Relaxed structures: Fm-3m TiN(100) on P63/mmc ScTe(10-11)

7 cells of TiN(100) on 1 of ScTe(10-11), with [001] along [1-210]; the film is strained by −2.6% and −4.3% in the plane and +1.4% along its normal. The learned potential PET-MAD placed the film on the substrate, for up to three pairs of terminations. DFT then relaxed up to 6 Å on each side of the interface, with the rest of the substrate held and the rest of the film rigid, and the same atoms of each slab alone.

The interface (42 N, 16 Sc, 16 Te and 42 Ti atoms), relaxed in r2SCAN+rVV10:
116
Lattice="4.1222 0 0 -2.0611 14.175 0 0 0 40.32" pbc="T T F"
Te 2.064 3.789 7.202
Te -0.002 7.678 7.484
Sc 2.056 9.546 8.479
Te -0.002 11.612 8.699
Sc 0.002 2.788 8.877
Sc 2.058 6.142 8.932
Sc 2.059 13.275 9.886
Te 2.06 1.172 10.333
Te -0.001 4.904 10.685
Te 2.059 8.41 11.019
Sc 0 10.502 11.495
Sc 2.061 3.514 12.247
Te 2.06 12.318 12.465
Sc 0 7.022 12.568
Sc 2.061 0.085 13.143
Te 0 2.12 13.843
Te 2.061 5.739 14.131
Te 0 9.358 14.419
Sc 2.061 11.393 15.119
Sc 0 4.43 15.616
Te 0.001 13.18 15.927
Sc 2.06 8.105 16.133
Sc 0.002 0.938 16.464
Te 2.061 2.903 17.024
Te -0.001 6.725 17.61
Te 2.06 10.366 18.165
Te -0.001 0.064 19.255
Sc 0.001 12.146 19.694
Te 0.001 4.075 19.753
Sc 2.062 2.154 19.916
Sc 2.062 6.145 19.91
Sc 0 8.735 19.857
N 0.001 12.434 21.86
N 2.062 6.297 22.144
N 0.001 8.414 22.135
N 2.061 2.258 22.184
Ti 2.062 8.38 22.247
Ti 0.001 6.336 22.294
Ti 0.001 10.438 22.326
N 2.063 10.415 22.313
Ti 2.063 0.238 22.418
N 0.001 0.262 22.424
Ti 0 2.29 22.404
Ti 2.062 4.279 22.43
Ti 2.062 12.425 22.39
N 0 4.314 22.546
N 2.062 0.263 24.445
Ti 2.062 2.293 24.427
N 0.001 6.365 24.411
Ti 2.062 6.352 24.361
Ti 0 8.385 24.406
N 2.062 8.371 24.379
N 0.002 10.399 24.416
N 2.062 12.417 24.414
Ti 0.001 0.263 24.535
N 0.001 2.29 24.469
N 2.061 4.324 24.487
Ti 2.063 10.392 24.459
Ti 0.001 4.333 24.576
Ti 0.001 12.411 24.571
Ti 2.061 0.277 26.582
Ti 0.001 2.31 26.612
N 2.062 2.304 26.63
Ti 2.062 4.335 26.614
Ti 0.001 6.348 26.601
N 2.062 6.357 26.596
N 0.001 8.371 26.598
Ti 2.062 8.368 26.564
Ti 0.001 10.391 26.568
N 2.062 10.392 26.635
N 0.001 12.42 26.644
Ti 2.062 12.416 26.576
N 0.001 0.275 26.662
N 0.001 4.33 26.673
N 2.063 0.274 28.749
N 0.002 2.299 28.749
N 2.063 4.324 28.749
N 0.002 6.349 28.749
N 2.063 8.374 28.749
N 0.002 10.399 28.749
N 2.063 12.424 28.749
Ti 0.001 0.275 28.779
Ti 2.062 2.3 28.779
Ti 0.001 4.325 28.779
Ti 2.062 6.35 28.779
Ti 0.001 8.375 28.779
Ti 2.062 10.4 28.779
Ti 0.001 12.425 28.779
N -0.001 0.272 30.903
Ti 2.059 0.272 30.882
Ti -0.002 2.297 30.882
N 2.061 2.297 30.903
N -0.001 4.322 30.903
Ti 2.059 4.322 30.882
Ti -0.002 6.347 30.882
N 2.061 6.347 30.903
N -0.001 8.372 30.903
Ti 2.059 8.372 30.882
Ti -0.002 10.397 30.882
N 2.061 10.397 30.903
N -0.001 12.422 30.903
Ti 2.059 12.422 30.882
Ti 0 0.273 32.917
Ti 2.061 2.298 32.917
Ti 0 4.323 32.917
Ti 2.061 6.348 32.917
Ti 0 8.373 32.917
Ti 2.061 10.398 32.917
Ti 0 12.423 32.917
N 2.062 0.274 33.141
N 0.001 2.299 33.141
N 2.062 4.324 33.141
N 0.001 6.349 33.141
N 2.062 8.374 33.141
N 0.001 10.399 33.141
N 2.062 12.424 33.141

The slab of P63/mmc ScTe(10-11) alone (16 Sc and 16 Te atoms), relaxed in r2SCAN+rVV10:
32
Lattice="4.1222 0 0 -2.0611 14.175 0 0 0 26.88" pbc="T T F"
Te 2.064 3.789 6.663
Te -0.002 7.678 6.946
Sc 2.056 9.546 7.941
Te -0.002 11.612 8.161
Sc 0.002 2.788 8.339
Sc 2.058 6.142 8.393
Sc 2.059 13.275 9.348
Te 2.06 1.172 9.794
Te -0.001 4.904 10.147
Te 2.059 8.41 10.48
Sc 0 10.502 10.957
Sc 2.061 3.514 11.709
Te 2.06 12.318 11.926
Sc 0 7.022 12.029
Sc 2.061 0.085 12.605
Te 0 2.12 13.305
Te 2.061 5.739 13.592
Te 0 9.358 13.88
Sc 2.061 11.393 14.58
Sc 0 4.407 15.031
Te 0 13.34 15.293
Sc 2.06 7.984 15.539
Sc 0.001 0.988 16.261
Te 2.061 3.085 16.688
Te 0 6.497 16.952
Te 2.062 10.248 17.413
Sc 0.002 12.382 17.9
Sc 2.061 5.431 18.705
Sc 0.002 8.595 18.753
Te 2.063 14.057 19.081
Sc 2.062 1.984 19.24
Te 0 3.887 20.188

The strained slab of Fm-3m TiN(100) alone (42 N and 42 Ti atoms), relaxed in r2SCAN+rVV10:
84
Lattice="4.1222 0 0 -2.0611 14.175 0 0 0 24" pbc="T T F"
N 0.001 0.416 6.578
N 2.062 2.442 6.578
N 0.001 4.466 6.578
N 2.062 6.492 6.578
N 0.001 8.517 6.578
N 2.062 10.541 6.578
N 0.001 12.566 6.578
Ti 2.062 0.416 6.773
Ti 0.001 2.442 6.773
Ti 2.062 4.467 6.773
Ti 0.001 6.492 6.773
Ti 2.062 8.517 6.773
Ti 0.001 10.542 6.773
Ti 2.062 12.567 6.773
Ti 0.001 0.417 8.837
N 2.062 0.417 8.766
N 0.001 2.442 8.766
Ti 2.062 2.442 8.838
Ti 0.001 4.467 8.837
N 2.062 4.467 8.766
N 0.001 6.492 8.766
Ti 2.062 6.492 8.838
Ti 0.001 8.517 8.837
N 2.062 8.517 8.766
N 0.001 10.542 8.766
Ti 2.062 10.542 8.837
Ti 0.001 12.567 8.837
N 2.062 12.567 8.766
Ti 2.062 0.417 10.887
Ti 0.001 2.442 10.887
Ti 2.062 4.467 10.887
Ti 0.001 6.492 10.887
Ti 2.062 8.517 10.887
Ti 0.001 10.542 10.887
Ti 2.062 12.567 10.887
N 0.001 0.417 10.964
N 2.062 2.442 10.964
N 0.001 4.467 10.964
N 2.062 6.492 10.964
N 0.001 8.517 10.964
N 2.062 10.542 10.964
N 0.001 12.567 10.964
Ti 0.001 0.417 13.088
N 2.063 0.416 13.058
N 0.002 2.441 13.058
Ti 2.062 2.442 13.088
Ti 0.001 4.467 13.088
N 2.063 4.466 13.058
N 0.002 6.491 13.058
Ti 2.062 6.492 13.088
Ti 0.001 8.517 13.088
N 2.063 8.516 13.058
N 0.002 10.541 13.058
Ti 2.062 10.542 13.088
Ti 0.001 12.567 13.088
N 2.063 12.566 13.058
N 0 0.414 15.211
Ti 2.059 0.414 15.19
Ti -0.002 2.439 15.19
N 2.061 2.439 15.211
N 0 4.464 15.211
Ti 2.059 4.465 15.19
Ti -0.002 6.489 15.19
N 2.061 6.489 15.211
N 0 8.514 15.211
Ti 2.059 8.514 15.19
Ti -0.002 10.54 15.19
N 2.061 10.539 15.211
N 0 12.564 15.211
Ti 2.059 12.565 15.19
Ti 0 0.415 17.226
Ti 2.062 2.44 17.226
Ti 0 4.465 17.226
Ti 2.062 6.49 17.226
Ti 0 8.515 17.226
Ti 2.062 10.54 17.226
Ti 0 12.565 17.226
N 2.062 0.416 17.449
N 0.001 2.441 17.449
N 2.062 4.466 17.449
N 0.001 6.491 17.449
N 2.062 8.516 17.449
N 0.001 10.541 17.449
N 2.062 12.566 17.449

The interface (42 N, 16 Sc, 16 Te and 42 Ti atoms), relaxed in r2SCAN+rVV10:
116
Lattice="4.1222 0 0 -2.0611 14.175 0 0 0 40.32" pbc="T T F"
Te 2.059 6.623 6.705
Sc -0.003 8.53 7.674
Te 2.06 10.638 7.856
Sc 2.062 2.087 8.184
Sc -0.004 5.097 8.207
Sc -0.002 12.341 9.049
Te 0 0.306 9.384
Te 2.06 4.09 10.04
Te -0.001 7.485 10.243
Sc 2.06 9.598 10.659
Sc 0 2.568 11.386
Te -0.002 11.418 11.644
Sc 2.06 6.2 11.916
Sc 2.061 13.361 12.335
Te 2.061 1.221 13.035
Te 0 4.84 13.323
Te 2.061 8.459 13.611
Sc 0 10.494 14.311
Sc 2.061 3.508 14.822
Te 2.061 12.437 15.044
Sc 0 7.095 15.24
Sc 2.06 0.009 16.139
Te -0.001 2.084 16.443
Te 2.061 5.665 16.656
Te -0.002 9.415 17.082
Sc 2.061 11.497 17.689
Sc -0.001 4.415 18.232
Sc 2.059 7.8 18.447
Te 0 13.076 18.999
Sc 0 1.001 19.057
Te 2.06 3.006 19.857
Te -0.001 6.628 20.048
N 2.057 9.87 22.748
N 2.057 13.92 22.708
N 2.057 1.756 22.844
N -0.004 3.796 22.781
Ti 2.057 3.785 22.829
N 2.057 5.823 22.806
N -0.004 11.892 22.765
Ti -0.004 1.772 22.912
Ti -0.004 5.83 22.851
N -0.004 7.868 22.879
Ti 2.057 7.85 22.93
Ti -0.004 9.874 22.929
Ti 2.057 11.895 22.911
Ti -0.004 13.916 22.891
N -0.005 1.771 24.921
N 2.057 3.794 24.916
N -0.004 5.818 24.932
N 2.058 7.842 24.94
N -0.004 9.869 24.932
N 2.057 11.895 24.92
N -0.004 13.922 24.914
Ti 2.056 1.776 24.984
Ti -0.004 3.803 24.972
Ti 2.057 5.806 24.974
Ti -0.004 7.836 25.002
Ti 2.057 9.871 24.992
Ti -0.004 11.898 25.005
Ti 2.057 13.92 24.974
Ti -0.004 1.77 27.059
N 2.057 1.769 27.127
N -0.004 3.793 27.122
Ti 2.057 3.791 27.062
Ti -0.004 5.816 27.066
N 2.057 5.817 27.125
N -0.004 7.843 27.136
Ti 2.057 7.842 27.065
Ti -0.004 9.871 27.062
N 2.057 9.87 27.128
N -0.004 11.896 27.128
Ti 2.057 11.895 27.05
Ti -0.004 13.919 27.056
N 2.057 13.919 27.118
N -0.003 1.768 29.225
N 2.058 3.793 29.225
N -0.003 5.818 29.225
N 2.058 7.843 29.225
N -0.003 9.868 29.225
N 2.058 11.893 29.225
N -0.003 13.918 29.225
Ti 2.057 1.769 29.255
Ti -0.004 3.794 29.255
Ti 2.057 5.819 29.255
Ti -0.004 7.844 29.255
Ti 2.057 9.869 29.255
Ti -0.004 11.894 29.255
Ti 2.057 13.919 29.255
Ti -0.007 1.766 31.358
N 2.056 1.766 31.379
N -0.005 3.791 31.379
Ti 2.054 3.791 31.358
Ti -0.007 5.816 31.358
N 2.056 5.816 31.379
N -0.005 7.841 31.379
Ti 2.054 7.841 31.358
Ti -0.007 9.866 31.358
N 2.056 9.866 31.379
N -0.005 11.891 31.379
Ti 2.054 11.891 31.358
Ti -0.007 13.916 31.358
N 2.056 13.916 31.379
Ti 2.057 1.767 33.393
Ti -0.005 3.792 33.393
Ti 2.057 5.817 33.393
Ti -0.005 7.842 33.393
Ti 2.057 9.867 33.393
Ti -0.005 11.892 33.393
Ti 2.057 13.917 33.393
N -0.004 1.768 33.617
N 2.057 3.793 33.617
N -0.004 5.818 33.617
N 2.057 7.843 33.617
N -0.004 9.868 33.617
N 2.057 11.893 33.617
N -0.004 13.918 33.617

The slab of P63/mmc ScTe(10-11) alone (16 Sc and 16 Te atoms), relaxed in r2SCAN+rVV10:
32
Lattice="4.1222 0 0 -2.0611 14.175 0 0 0 26.88" pbc="T T F"
Te 2.059 6.623 6.685
Sc -0.003 8.53 7.654
Te 2.06 10.638 7.836
Sc 2.062 2.087 8.164
Sc -0.004 5.097 8.187
Sc -0.002 12.341 9.028
Te 0 0.306 9.363
Te 2.06 4.09 10.019
Te -0.001 7.485 10.222
Sc 2.06 9.598 10.639
Sc 0 2.568 11.365
Te -0.002 11.418 11.623
Sc 2.06 6.2 11.895
Sc 2.061 13.361 12.315
Te 2.061 1.221 13.015
Te 0 4.84 13.303
Te 2.061 8.459 13.591
Sc 0 10.494 14.29
Sc 2.061 3.534 14.77
Te 2.061 12.439 14.974
Sc -0.001 7.071 15.219
Sc 2.061 0.074 15.953
Te 0 2.165 16.4
Te 2.061 5.611 16.727
Te -0.001 9.382 17.066
Sc 2.061 11.496 17.575
Sc 0 4.441 18.494
Sc 2.06 7.747 18.532
Te 0 13.121 18.768
Sc -0.001 1.021 18.943
Te 2.06 2.886 19.914
Te -0.001 6.767 20.221
